Relaxed point defects in AgCuIn2Te2Se2 (C2)

Each is one defect in a periodic cell, named by the atoms that it adds and removes. Nearby atoms may have rearranged, and its site needn't be the most stable one. Unless it was free, the lattice is the bulk crystal's, which may come from another functional.

One Te vacancy (Ag8Cu8In16Se16Te15), relaxed in r2SCAN+rVV10:
63
Lattice="8.5815 0 -8.7584 12.911 0 4.3137 -12.8722 -12.2032 13.1376" pbc="T T T"
Se 8.597 -1.387 -6.402
Se 4.454 -1.349 -2.255
In 2.236 -2.821 -2.205
Cu 6.424 -2.771 -2.184
In 10.717 -2.802 -2.245
Cu 15.164 -2.684 -2.197
Se 13.028 -1.463 -2.206
Se 8.45 -1.431 -2.22
Se 17.181 -1.275 -2.05
Te 6.369 -4.378 -0.166
Te 15.032 -4.353 -0.23
In 8.59 -6.069 -0.027
In 0.008 -6.012 0.046
Ag 8.661 -0.009 0.017
Ag 4.251 -6.137 0.13
Te 10.785 -4.341 0.108
Ag 0.053 -0.1 0.061
Te 2.187 -4.269 0.194
Se 0.005 -7.666 2.085
Se 8.466 -7.618 2.114
Se 12.852 -1.477 2.108
Se 4.27 -7.77 2.165
In 6.452 -2.872 2.188
In -2.17 -2.845 2.221
Cu 10.779 -2.772 2.152
Cu 2.079 -2.694 2.243
Se 4.19 -1.459 2.155
Se 8.712 -1.466 2.254
Te -2.17 -10.473 4.179
Te 2.075 -4.38 4.196
Te 10.678 -4.355 4.183
Ag 0.024 -6.264 4.33
Ag 8.557 -6.151 4.319
In 4.252 -6.141 4.261
Te 2.224 -10.454 4.445
In -4.266 -6.065 4.363
Te 6.455 -4.369 4.542
Te -2.048 -4.403 4.551
Cu 10.828 -8.885 6.43
In 6.498 -9.006 6.534
Cu 2.167 -8.892 6.499
Se 4.233 -7.607 6.466
Se 8.756 -7.605 6.537
In -2.201 -9.025 6.567
Se 0.069 -7.629 6.603
Se -4.409 -7.514 6.57
Te 2.037 -10.489 8.523
Ag 4.32 -6.122 8.649
Ag -0.176 -12.179 8.753
In 4.26 -12.17 8.791
In -4.892 -11.985 8.832
Ag -7.661 -11.534 8.855
Te -2.409 -10.555 8.888
Te 6.518 -10.514 8.909
In -6.531 -9.438 10.545
Cu 6.411 -8.551 10.481
In 2.154 -8.99 10.888
Cu -2.18 -8.931 10.866
Se 4.364 -7.505 10.931
Te -2.027 -10.498 12.932
In -8.533 -12.182 13.134
In 0.207 -12.18 13.101
Te 2.524 -10.533 13.214

One interstitial H atom (Ag6Cu6HIn12Se12Te12, charge +1), loosely relaxed in r2SCAN+rVV10:
49
Lattice="-4.281 6.1016 8.742 -4.281 -6.1016 8.742 8.6203 0 8.6928" pbc="T T T"
Ag -0.011 -0.01 0.026
In 0.001 0.047 4.336
Ag 4.276 -0.033 4.384
Cu -2.053 -2.759 6.488
Se -0.029 -1.458 6.477
In -2.143 3.23 6.515
Te -2.16 -4.36 8.495
Te 2.124 1.731 8.5
Ag 0.006 -0.044 8.702
In 4.317 0.047 8.702
Te -2.06 1.739 8.874
Se -4.333 -1.598 10.668
Se 4.284 -1.451 10.846
In -1.906 -2.974 10.882
Cu 2.255 -2.751 10.856
Se 0.221 -1.442 10.918
In 2.191 3.208 10.854
Cu -2.08 3.356 10.857
Se -4.124 4.634 10.942
Se -0.036 4.637 10.897
H -4.16 -0.594 11.807
Te 2.106 -4.359 12.851
Te 6.416 1.726 12.871
Te -2.123 1.754 12.868
In 0.06 0.038 13.09
Ag 4.285 -0.044 13.084
Te -6.447 1.765 13.203
Te 2.239 1.755 13.223
Te -2.078 -4.354 13.264
Ag -4.255 0.317 13.695
In 2.214 -2.893 15.208
Se 0.003 -1.445 15.236
In -2.07 3.242 15.241
Cu 2.24 3.362 15.22
Se 4.269 4.67 15.226
Cu -2.003 -2.755 15.262
Se 4.489 -1.512 15.252
Se 0.18 4.632 15.307
Se -4.113 -1.558 15.403
Te 2.095 1.753 17.209
In 4.328 0.143 17.253
In -4.25 0.033 17.5
Ag -0.005 -0.036 17.471
Te 2.243 -4.354 17.579
Te -2.065 1.751 17.595
In 2.243 3.262 19.541
Cu 2.159 -2.798 19.611
Se 0.152 -1.477 19.653
In -0.005 0.024 21.792

One interstitial H atom (Ag6Cu6HIn12Se12Te12, charge -1), loosely relaxed in r2SCAN+rVV10:
49
Lattice="-4.281 6.1016 8.742 -4.281 -6.1016 8.742 8.6203 0 8.6928" pbc="T T T"
In -0.047 0.118 4.361
Cu -2.138 -2.673 6.499
Se -0.064 -1.438 6.485
In -2.048 3.525 6.874
Te -2.229 -4.219 8.526
Te 2.12 1.728 8.489
In 4.309 0.035 8.735
Ag -4.249 6.058 8.747
Ag 0.011 -0.075 8.75
Te -2.096 1.647 8.974
Cu 2.205 -2.815 10.846
In 2.179 3.235 10.838
In -2.113 -2.814 10.895
Se -4.393 -1.463 10.893
Se 4.234 -1.478 10.879
Cu -2.103 3.307 10.94
Se -0.054 4.609 10.895
Se 0.173 -1.474 10.976
Se -4.153 4.636 10.986
Te 2.115 -4.36 12.909
Ag 4.381 0.052 13.043
Te -2.169 1.74 12.964
Ag -4.325 0.008 13.092
In 0.025 0.039 13.108
Te 6.44 1.882 13.12
Ag 0.065 5.996 13.144
Te -2.017 -4.419 13.171
Te 2.223 1.738 13.193
Te -6.412 1.755 13.277
Cu -1.916 -2.839 15.177
Se -3.896 -1.509 15.168
Se 4.42 -1.422 15.247
Cu 2.141 3.32 15.199
Se 4.143 4.651 15.179
In 2.237 -2.91 15.288
Se 0.039 -1.451 15.272
In -2.163 3.163 15.356
Se 0.089 4.586 15.355
H -6.203 -1.293 17.022
Te 2.102 1.743 17.24
In -4.597 -0.18 17.351
In 4.298 0.031 17.428
Ag -0.077 0.042 17.498
Te 2.244 -4.386 17.666
Te -2.29 1.621 17.653
Se 0.168 -1.484 19.645
In 2.215 3.234 19.597
Cu 2.202 -2.824 19.712
In 0.011 0.028 21.791

Zn in place of one In atom (Ag6Cu6In11Se12Te12Zn, charge -1), relaxed in r2SCAN+rVV10:
48
Lattice="-4.281 6.1016 8.742 -4.281 -6.1016 8.742 8.6203 0 8.6928" pbc="T T T"
In -0.017 0.046 4.352
Ag 4.269 -0.033 4.375
Cu -2.16 -2.706 6.544
Se -0.063 -1.448 6.515
In -2.123 3.176 6.589
Te -2.188 -4.338 8.542
Te 2.101 1.733 8.526
In 4.312 0.043 8.707
Ag 8.589 -0.018 8.717
Ag -0.063 0.007 8.76
Te -2.216 1.663 8.895
Se -4.361 -1.353 10.786
In -2.185 -2.803 10.882
Cu 2.206 -2.761 10.9
Se 0.139 -1.48 10.948
Se 4.268 -1.469 10.857
In 2.18 3.228 10.882
Cu -2.124 3.3 10.867
Se -0.068 4.632 10.873
Se -4.163 4.617 10.961
Te 2.123 -4.353 12.922
Te -2.193 1.732 12.913
Te 6.419 1.764 12.863
Ag -4.342 -0.06 13.092
Ag 4.315 -0.061 13.122
In 0.016 0.044 13.088
Te -2.095 -4.345 13.226
Te 2.224 1.741 13.243
Te -6.394 1.772 13.281
Se -0.035 -1.462 15.238
Se 4.266 4.636 15.228
Cu -2.09 -2.762 15.262
In 2.26 -2.811 15.261
Se -4.158 -1.48 15.325
In -2.105 3.234 15.259
Cu 2.237 3.299 15.306
Se 0.172 4.607 15.316
Se 4.448 -1.377 15.393
Te 2.253 1.634 17.256
Zn 4.336 0.022 17.431
In -4.284 0.048 17.467
Ag 0.048 0.006 17.466
Te 2.217 -4.341 17.605
Te -2.067 1.743 17.621
In 2.211 3.168 19.547
Cu 2.257 -2.708 19.611
Se 0.157 -1.468 19.672
In 0.045 0.046 21.824

One interstitial Mg atom (Ag6Cu6In12MgSe12Te12, charge +2), relaxed in r2SCAN+rVV10:
49
Lattice="-4.281 6.1016 8.742 -4.281 -6.1016 8.742 8.6203 0 8.6928" pbc="T T T"
In -0.003 0.07 4.309
Ag 4.259 -0.035 4.485
Se -0.117 -1.381 6.502
In -1.976 3.149 6.539
Cu -2.104 -2.733 6.561
Te -2.216 -4.349 8.532
Te 2.017 1.785 8.524
Ag -0.075 -0.024 8.778
In -4.292 0.08 8.783
In 4.086 0.025 8.925
Te -2.109 1.795 8.938
In -2.119 -2.889 10.898
Cu 2.159 -2.713 10.859
Se -4.346 -1.462 10.896
In 2.132 3.254 10.885
Cu -2.104 3.438 10.909
Se -4.165 4.688 10.895
Se -0.061 4.71 10.942
Se 0.119 -1.469 10.952
Se 4.234 -1.496 11.012
Te 2.164 -4.387 12.941
Te 6.395 1.745 12.857
Te -2.22 1.78 12.859
In -0.017 0.098 13.048
Ag -4.3 -0.049 13.118
Ag 4.259 0.022 13.182
Te 2.184 1.78 13.236
Te -2.088 -4.345 13.268
Te -6.323 1.794 13.278
Se 4.307 4.641 15.081
In 2.177 -2.658 15.238
Se -0.097 -1.397 15.205
In -2.305 3.156 15.245
Mg 2.166 -6.049 15.259
Cu -2.094 -2.737 15.261
Se -4.119 -1.431 15.345
Se 4.479 -1.441 15.338
Cu 2.216 3.35 15.262
Se 0.087 4.593 15.47
Te 2.129 1.756 17.259
Ag -0.008 0.031 17.42
In -4.31 0.06 17.509
Te 2.119 -4.371 17.554
Te -2.1 1.761 17.635
Se 0.16 -1.509 19.539
In 2.238 3.249 19.597
Cu 2.244 -2.715 19.655
In 0.215 0.048 21.605
Ag -0.011 0 26.1

One interstitial Mg atom (Ag6Cu6In12MgSe12Te12), relaxed in r2SCAN+rVV10:
49
Lattice="-4.281 6.1016 8.742 -4.281 -6.1016 8.742 8.6203 0 8.6928" pbc="T T T"
In -0.184 -0.102 4.431
In -2.271 3.163 6.486
Cu -1.922 -2.996 6.612
Se 0.093 -1.599 6.554
Te 2.161 1.64 8.523
Te -2.278 -4.516 8.594
Ag -0.067 -0.051 8.686
Ag 8.321 -0.02 8.739
In -4.039 0.123 8.78
In 4.422 -0.086 8.941
Te -1.957 1.93 8.963
Se -4.347 -1.469 10.838
In -2.149 -2.915 10.856
Cu 2.11 -2.872 10.881
Se 0.096 -1.531 10.882
In 2.16 3.18 10.886
Se 4.22 -1.619 11.008
Cu -2.089 3.489 10.976
Se -4.252 4.602 10.959
Se -0.001 4.706 10.98
Te 6.439 1.814 12.722
Te -2.218 1.765 12.862
In -0.126 -0.045 13.034
Te 2.15 -4.182 13.082
Ag -4.277 -0.076 13.09
Ag 4.32 0.015 13.12
Ag 0.087 -6.02 13.202
Te -2.219 -4.48 13.199
Te 2.126 1.631 13.229
Te -6.427 1.619 13.288
Mg 0.152 -3.924 15.177
Cu -2.471 -2.868 15.178
In 2.664 -1.774 15.207
Se -0.529 -1.439 15.199
Cu 2.156 3.243 15.247
Se -4.37 -1.468 15.322
Se 5.365 -1.05 15.292
In -1.964 3.154 15.26
Se 4.144 4.597 15.26
Se 0.201 4.656 15.384
Te 2.19 1.593 17.234
Te 2.075 -4.208 17.312
Ag 0.055 -0.153 17.464
In -4.277 0.007 17.495
Te -2.037 1.664 17.621
Cu 2.188 -2.738 19.411
In 2.197 3.073 19.611
Se 0.106 -1.505 19.719
In -0.107 0.017 21.872

One interstitial Mg atom (Ag6Cu6In12MgSe12Te12, charge +1, atomic moments summing to 0.7 μB), relaxed in r2SCAN+rVV10:
49
Lattice="-4.281 6.1016 8.742 -4.281 -6.1016 8.742 8.6203 0 8.6928" pbc="T T T"
In 0.031 0.006 4.32
Ag 4.155 -0.016 4.406
Se -0.028 -1.464 6.508
Cu -2.068 -2.748 6.606
Mg -2.241 4.29 8.195
Te -2.111 -4.383 8.609
Te 2.122 1.74 8.593
In 4.312 0.048 8.742
Te -2.024 1.615 8.655
Ag 0.102 -0.116 8.785
In -4.273 0.069 8.809
Cu -2.044 3.135 10.732
Se 4.295 -1.431 10.903
In 2.165 3.213 10.945
Se -4.055 4.562 10.892
Se -0.095 4.627 10.932
In -2.139 -2.874 10.974
Cu 2.236 -2.664 10.97
Se -4.374 -1.471 10.957
Se 0.125 -1.489 11.001
Te 6.277 1.378 12.792
Te 2.003 -4.326 12.895
Te -2.214 1.711 12.895
In -0.013 0.036 13.13
Ag 4.039 -0.221 13.236
Ag -4.326 -0.033 13.292
Te -6.404 1.811 13.306
Te 2.171 1.754 13.313
Te -2.163 -4.297 13.36
In -6.231 -2.079 13.672
In -2.085 3.238 15.229
Se 4.302 4.587 15.203
In 2.151 -2.854 15.255
Se -0.077 -1.436 15.296
Cu 2.195 3.354 15.321
Se 0.163 4.649 15.332
Cu -2.131 -2.707 15.394
Se 4.448 -1.55 15.418
Se -4.186 -1.429 15.659
Te 2.141 1.731 17.291
Ag 4.304 -6.08 17.435
Te 2.22 -4.343 17.591
Ag 0.047 -0.078 17.555
In -4.031 0.242 17.69
Te -1.884 1.893 17.676
In 2.241 3.248 19.601
Cu 2.18 -2.857 19.699
Se 0.144 -1.474 19.778
In -0.056 0.176 21.869

One interstitial P atom (Ag6Cu6In12PSe12Te12, charge -3), loosely relaxed in r2SCAN+rVV10:
49
Lattice="-4.281 6.1016 8.742 -4.281 -6.1016 8.742 8.6203 0 8.6928" pbc="T T T"
In -0.028 0.027 4.388
Ag 4.242 -0.084 4.478
Cu -1.994 -2.839 6.18
Se -0.003 -1.487 6.543
In -2.264 3.116 6.59
Te -2.115 -4.211 8.419
Te 2.04 1.949 8.571
Ag -0.016 0.079 8.695
In 4.028 0.05 8.852
Te -2.293 1.574 8.899
Ag -3.803 5.962 8.984
Se 0.231 -1.506 10.798
In -2.001 -2.903 10.916
Se 4.095 -1.543 10.908
Cu -2.053 3.168 10.883
Se -0.174 4.648 10.949
Cu 2.161 -2.949 10.957
In 2.104 3.319 11.043
Se -4.092 -1.461 11.142
Se -4.037 4.515 11.159
Te 6.427 1.79 12.824
In -0.09 0.027 12.905
Ag 4.201 0.109 12.934
Te -2.311 1.668 12.923
Te 2.049 -4.365 13.104
Te -2.102 -4.397 13.28
Ag -4.556 0.024 13.335
Te 2.063 1.765 13.338
Se -0.261 -1.444 14.952
Se 4.707 -1.419 15.012
Cu -2.257 -2.702 15.162
In 2.263 -2.625 15.27
In -2.103 3.127 15.28
Se -4.33 -1.523 15.414
Cu 2.159 3.321 15.445
Se 0.05 4.609 15.413
Se 4.232 4.649 15.374
In 4.099 -0.317 17.386
Ag 0.034 -0.211 17.436
Te 2.079 1.703 17.424
In -4.359 0.027 17.524
P 1.959 -1.748 17.551
Te 2.297 -4.849 17.663
Te -2.045 1.576 17.654
In 2.318 4.346 18.358
Cu 2.465 -2.861 19.424
Se 0.01 -1.471 20.033
Te 2.165 1.867 21.532
In 0.096 0.181 22.034

One interstitial P atom (Ag6Cu6In12PSe12Te12, charge -1), loosely relaxed in r2SCAN+rVV10:
49
Lattice="-4.281 6.1016 8.742 -4.281 -6.1016 8.742 8.6203 0 8.6928" pbc="T T T"
Ag 4.218 -0.05 4.363
In -0.049 0.068 4.353
Cu -2.144 -2.755 6.473
Se -0.124 -1.398 6.532
In -2.186 3.147 6.654
Te -2.133 -4.337 8.508
Te 2.095 1.681 8.547
In 4.332 0.045 8.719
Ag -0.091 -0.003 8.836
Te -2.286 1.607 8.947
P -4.599 -1.974 10.257
Se 4.346 -1.511 10.811
In -2.138 -2.812 10.887
Cu 2.315 -2.792 10.881
Se 0.285 -1.54 10.928
In 2.059 3.213 10.876
Cu -2.19 3.295 10.906
Se -0.162 4.614 10.911
Se -4.178 4.662 10.94
Se -3.339 -0.565 11.645
Te 2.091 -4.438 12.839
Ag 4.308 0.102 12.877
Te 6.424 1.841 12.878
In -0.074 0.031 13.003
Te -2.15 1.933 13.088
Te -2.113 -4.366 13.218
Te -6.39 1.716 13.225
Te 2.157 1.727 13.214
Ag -4.321 0.167 13.93
Se 4.417 -1.512 14.945
In 2.184 -2.906 15.148
Se -0.041 -1.466 15.183
Cu 2.205 3.355 15.199
Se 4.243 4.65 15.249
Cu -1.997 -2.847 15.273
Se 0.181 4.682 15.323
In -2.103 3.385 15.405
Se -4.126 -1.692 15.613
In 4.178 -0.204 17.221
Te 2.121 1.716 17.164
Ag 0.03 -0.075 17.424
Ag 4.329 -6.051 17.453
In -4.284 0.055 17.54
Te 2.191 -4.328 17.563
Te -2.047 1.715 17.629
In 2.283 3.148 19.528
Cu 2.044 -2.655 19.598
Se -0.002 -1.461 19.658
In 0.028 0.019 21.83

One interstitial P atom (Ag6Cu6In12PSe12Te12, charge +1), loosely relaxed in r2SCAN+rVV10:
49
Lattice="-4.281 6.1016 8.742 -4.281 -6.1016 8.742 8.6203 0 8.6928" pbc="T T T"
In 0.051 0.074 4.268
Ag 4.264 0.033 4.465
Cu -2.022 -2.798 6.432
Se -0.038 -1.446 6.401
In -2.107 3.308 6.638
Te -2.039 -4.399 8.454
Te 2.101 1.681 8.498
Ag -0.033 -0.077 8.644
In 4.351 0.074 8.68
Ag -4.311 -5.93 8.821
Te -2.067 1.715 8.912
Se -3.911 -1.895 10.242
In -1.58 -2.989 10.833
Se 4.4 -1.418 10.832
Cu 2.411 -2.731 10.919
Se 0.432 -1.357 10.909
In 1.877 3.128 10.861
Cu -2.206 3.264 10.939
Se -4.162 4.649 10.888
Se -0.241 4.646 11.027
P -5.31 -1.764 11.998
Te 6.486 1.906 12.844
Te 2.11 -4.309 12.91
Te -2.221 1.622 12.912
Ag 4.284 0.03 12.999
In 0.075 0.058 13.098
Te -2.08 -4.281 13.229
Te -6.398 1.679 13.203
Te 2.24 1.796 13.267
Ag -4.311 -0.07 13.505
Se 4.574 -1.469 15.118
In 2.283 -2.833 15.239
Se 0.021 -1.464 15.204
In -2.088 3.226 15.218
Cu -1.965 -2.784 15.298
Cu 2.286 3.398 15.277
Se 0.184 4.61 15.325
Se 4.28 4.736 15.291
Se -4.047 -1.587 15.585
In 4.348 0.099 17.206
Te 2.114 1.709 17.208
Ag -0.046 0.016 17.344
In -4.198 0.006 17.621
Te -2.072 1.825 17.631
Te 2.172 -4.212 17.666
Cu 1.583 -2.525 19.572
Se -0.398 -1.314 19.591
In 2.274 3.195 19.561
In -0.044 0.029 21.814

One interstitial P atom (Ag6Cu6In12PSe12Te12, charge -2, atomic moments summing to 0.6 μB), loosely relaxed in r2SCAN+rVV10:
49
Lattice="-4.281 6.1016 8.742 -4.281 -6.1016 8.742 8.6203 0 8.6928" pbc="T T T"
In -0.123 0.095 4.459
Cu -2.177 -2.624 6.442
Se -0.096 -1.427 6.578
In -2.041 3.5 6.678
Te -2.121 -4.05 8.53
Te 2.155 1.754 8.531
In 4.301 0.028 8.744
In -4.305 -0.013 8.806
Te -1.997 1.443 8.841
P -2.25 4.745 8.83
Ag 0.207 -0.158 8.875
Cu -1.967 3.399 10.603
Cu 2.139 -2.812 10.813
In -2.201 -2.805 10.944
Se 4.135 -1.47 10.883
Se -4.452 -1.445 10.992
In 2.338 3.153 10.955
Se 0.244 4.599 11.009
Se 0.116 -1.525 11.07
Se -4.354 4.667 11.122
Te -2.126 1.887 12.769
Te 2.064 -4.348 12.851
Ag 4.371 -0.021 13.06
In -0.021 0.063 13.119
Ag -4.246 0.167 13.092
Te 6.378 1.871 13.059
Te -2.055 -4.486 13.18
Ag 0.072 5.976 13.215
Te -6.491 1.702 13.329
Te 2.229 1.657 13.3
Se 4.017 4.651 15.022
Cu -1.941 -2.875 15.15
Se -3.837 -1.456 15.071
In 2.215 -2.91 15.232
In -2.218 3.181 15.236
Cu 2.078 3.302 15.233
Se 0.004 -1.477 15.252
Se 4.366 -1.422 15.274
Se 0.043 4.566 15.396
Ag -8.447 0.11 17.315
Te 2.156 1.774 17.319
In -4.36 -0.137 17.366
Ag 0.002 0.04 17.43
Te 2.267 -4.421 17.612
Te -2.183 1.668 17.575
Se 0.247 -1.498 19.551
Cu 2.235 -2.86 19.652
In 2.109 3.245 19.714
In -0.067 -0.002 21.685

One interstitial P atom (Ag6Cu6In12PSe12Te12, atomic moments summing to 0.6 μB), loosely relaxed in r2SCAN+rVV10:
49
Lattice="-4.281 6.1016 8.742 -4.281 -6.1016 8.742 8.6203 0 8.6928" pbc="T T T"
In -0.059 0.046 4.349
Ag 4.213 -0.051 4.372
Cu -2.123 -2.751 6.44
Se -0.122 -1.4 6.534
In -2.198 3.162 6.64
Te -2.177 -4.312 8.495
Te 2.071 1.697 8.543
In 4.282 0.038 8.71
Ag -0.1 -0.003 8.826
Te -2.277 1.631 8.941
P -4.604 -1.877 10.296
Se 4.339 -1.497 10.814
In -2.018 -2.917 10.919
Cu 2.325 -2.787 10.903
Se 0.3 -1.527 10.928
In 2.119 3.225 10.863
Cu -2.171 3.309 10.908
Se -0.131 4.606 10.915
Se -4.166 4.661 10.935
Se -3.252 -0.658 11.649
Te 2.092 -4.449 12.839
Ag 4.237 0.065 12.913
Te 6.389 1.781 12.903
In -0.027 0.027 13.026
Te -2.132 1.905 13.052
Te -6.39 1.724 13.197
Te 2.157 1.77 13.219
Te -2.127 -4.383 13.27
Ag -4.272 0.245 13.903
Se 4.419 -1.524 14.992
In 2.173 -2.909 15.141
Se -0.048 -1.463 15.196
Cu 2.201 3.388 15.212
Se 4.242 4.662 15.243
Cu -2.028 -2.811 15.289
Se 0.146 4.666 15.322
In -2.128 3.355 15.397
Se -4.157 -1.645 15.575
In 4.161 -0.12 17.195
Te 2.077 1.734 17.156
Ag -0.022 -0.051 17.432
Ag 4.321 -6.061 17.456
Te 2.174 -4.366 17.533
In -4.318 0.051 17.554
Te -2.091 1.725 17.643
In 2.277 3.176 19.51
Cu 2.098 -2.793 19.59
Se 0.09 -1.472 19.643
In 0.036 0.014 21.813

One interstitial S atom (Ag6Cu6In12SSe12Te12, charge -2), relaxed in r2SCAN+rVV10:
49
Lattice="-4.281 6.1016 8.742 -4.281 -6.1016 8.742 8.6203 0 8.6928" pbc="T T T"
In -0.068 0.102 4.443
Cu -2.119 -2.629 6.446
Se -0.037 -1.421 6.551
In -2.08 3.396 6.728
Te 2.125 1.75 8.529
Te -2.118 -4.016 8.557
Ag -4.241 -5.98 8.658
In 4.282 0.026 8.727
S -2.248 4.754 8.809
Ag 0.141 -0.153 8.865
Te -2.077 1.402 8.857
Cu -2.115 3.416 10.61
Cu 2.181 -2.823 10.814
In -2.143 -2.73 10.943
Se 4.166 -1.477 10.869
In 2.32 3.211 10.916
Se -4.454 -1.458 10.997
Se 0.196 4.622 10.965
Se 0.187 -1.495 11.088
Se -4.366 4.652 11.132
Te 2.096 -4.39 12.834
Te -2.113 1.882 12.755
Ag 4.336 -0.027 13.055
Ag -4.203 0.133 13.125
In 0 0.088 13.139
Te 6.389 1.814 13.055
Te -2.05 -4.418 13.186
Ag 0.039 6.002 13.175
Te -6.448 1.699 13.33
Te 2.241 1.703 13.263
Se 4.088 4.626 15.042
In 2.194 -2.953 15.21
Cu -1.989 -2.826 15.185
Se -3.94 -1.454 15.165
Se 4.363 -1.493 15.226
In -2.165 3.183 15.212
Cu 2.122 3.306 15.235
Se 0.007 -1.478 15.25
Se 0.089 4.586 15.361
Te 2.172 1.758 17.298
In -4.407 -0.045 17.415
Ag 0.015 0.041 17.426
In 4.279 -0.105 17.451
Te 2.229 -4.402 17.616
Te -2.151 1.688 17.558
Se 0.263 -1.49 19.556
Cu 2.227 -2.876 19.685
In 2.118 3.211 19.697
In -0.016 -0.017 21.706

One interstitial S atom (Ag6Cu6In12SSe12Te12), loosely relaxed in r2SCAN+rVV10:
49
Lattice="-4.281 6.1016 8.742 -4.281 -6.1016 8.742 8.6203 0 8.6928" pbc="T T T"
In -0.006 0.084 4.333
Se -0.101 -1.418 6.495
Cu -2.136 -2.735 6.554
In -2.162 3.19 6.574
Te 2.061 1.711 8.58
Te -2.239 -4.182 8.689
In 4.215 -0.032 8.684
Ag -4.29 -6.043 8.846
Ag -0.076 -0.045 8.789
Te -2.254 1.6 8.843
S -4.812 -1.939 9.967
Se 4.362 -1.48 10.849
Cu 2.394 -2.822 10.898
Cu -2.179 3.21 10.857
In 2.049 3.233 10.908
Se -0.2 4.595 10.915
Se 0.457 -1.415 10.987
Se -4.132 4.622 10.965
In -1.777 -2.795 11.096
Se -3.454 -0.817 11.424
Te 2.103 -4.465 12.83
Te 6.506 1.896 12.793
Ag 4.404 0.139 12.916
Te -2.133 1.734 12.964
In 0.115 0.081 13.121
Ag -0.031 6.001 13.115
Te -6.377 1.722 13.311
Te 2.274 1.809 13.285
Te -2.045 -4.382 13.357
Ag -4.296 0.081 13.759
Se 4.411 -1.511 14.964
In 2.178 -2.932 15.129
Se -0.018 -1.465 15.234
Cu -2.037 -2.772 15.34
In -2.161 3.251 15.285
Cu 2.232 3.41 15.285
Se 0.108 4.59 15.305
Se 4.276 4.689 15.309
Se -4.156 -1.601 15.631
In 4.108 -0.015 17.082
Te 2.012 1.779 17.241
Te 2.111 -4.443 17.476
Ag -0.067 -0.048 17.451
In -4.406 0.119 17.594
Te -2.132 1.738 17.616
Cu 1.908 -2.754 19.419
In 2.286 3.183 19.623
Se -0.028 -1.43 19.678
In 0.045 0.019 21.869

One interstitial S atom (Ag6Cu6In12SSe12Te12, charge -1, atomic moments summing to 0.7 μB), loosely relaxed in r2SCAN+rVV10:
49
Lattice="-4.281 6.1016 8.742 -4.281 -6.1016 8.742 8.6203 0 8.6928" pbc="T T T"
In -0.126 0.111 4.467
Cu -2.167 -2.629 6.439
Se -0.077 -1.437 6.561
In -2.099 3.406 6.706
Te -2.099 -4.086 8.514
Te 2.174 1.759 8.509
Ag -4.199 -5.962 8.61
In 4.315 0.015 8.728
Te -1.957 1.406 8.815
Ag 0.266 -0.187 8.854
S -2.295 4.715 8.88
Cu -1.966 3.337 10.611
Cu 2.151 -2.824 10.806
In -2.177 -2.834 10.945
Se 4.137 -1.466 10.879
In 2.332 3.168 10.914
Se -4.412 -1.446 10.966
Se 0.208 4.615 10.98
Se 0.124 -1.534 11.056
Se -4.379 4.666 11.156
Te -2.162 1.852 12.767
Te 2.086 -4.36 12.853
Te 6.369 1.861 13.019
Ag 4.36 -0.023 13.069
Ag -4.264 0.092 13.128
In -0.014 0.077 13.092
Te -2.075 -4.449 13.212
Ag 0.044 6.016 13.189
Te -6.464 1.705 13.319
Te 2.229 1.686 13.265
Se 4.089 4.646 15.061
In 2.191 -2.903 15.222
Cu -1.994 -2.807 15.164
Se -3.971 -1.468 15.189
Se -0.014 -1.449 15.234
In -2.18 3.194 15.221
Cu 2.125 3.305 15.227
Se 4.37 -1.437 15.281
Se 0.086 4.574 15.359
Te 2.166 1.791 17.311
In -4.383 -0.081 17.434
Ag 0.028 0.041 17.427
In 4.299 0.001 17.481
Te 2.253 -4.393 17.612
Te -2.147 1.679 17.559
Cu 2.24 -2.819 19.646
Se 0.236 -1.476 19.567
In 2.096 3.245 19.705
In -0.033 0.008 21.709

One interstitial B atom (Ag6BCu6In12Se12Te12, charge +3), loosely relaxed in r2SCAN+rVV10:
49
Lattice="-4.281 6.1016 8.742 -4.281 -6.1016 8.742 8.6203 0 8.6928" pbc="T T T"
In -0.043 0.096 4.436
Ag 4.291 0.222 4.968
In -2.464 3.237 6.34
Cu -1.972 -2.675 6.668
Se -0.055 -1.242 6.699
Te -2.216 -4.413 8.53
Te 2.371 1.899 8.544
B -0.034 2.908 8.733
In 4.365 -0.185 8.768
Ag 8.474 0.088 8.804
Ag 0.028 0.551 8.755
Te -2.316 1.927 8.87
Se -0.013 4.064 10.441
In -1.949 -2.847 10.813
Cu 2.075 -2.722 10.791
Se -4.311 -1.65 10.84
Se 0.161 -1.269 10.757
Se 4.215 -1.59 10.921
In 2.546 3.232 11.034
Cu -2.365 3.322 11.047
Se -4.25 4.736 11.019
Ag -4.374 0.167 12.584
Te 2.04 -4.366 12.777
Te 6.32 1.681 12.786
In 0.045 0.099 13.003
Te -2.203 1.729 12.991
Ag 4.264 -0.16 13.117
Te -2.099 -4.33 13.167
Te 2.282 1.719 13.301
Te -6.335 1.806 13.399
In 2.168 -2.912 15.149
Cu -1.848 -2.771 15.138
Se 0.048 -1.355 15.168
Cu 2.278 3.364 15.227
Se 4.143 4.843 15.247
Se 4.478 -1.598 15.275
In -2.253 3.244 15.333
Se 0.121 4.441 15.378
Se -4.201 -2.058 15.765
Te 2.274 1.785 17.262
In 4.223 -0.175 17.412
Ag 0.125 0.052 17.396
In -4.284 0.063 17.459
Te 2.061 -4.329 17.552
Te -2.066 1.676 17.626
Cu 2.185 -2.795 19.588
Se 0.316 -1.295 19.67
In 2.231 3.189 19.674
In 0.045 0.195 21.815
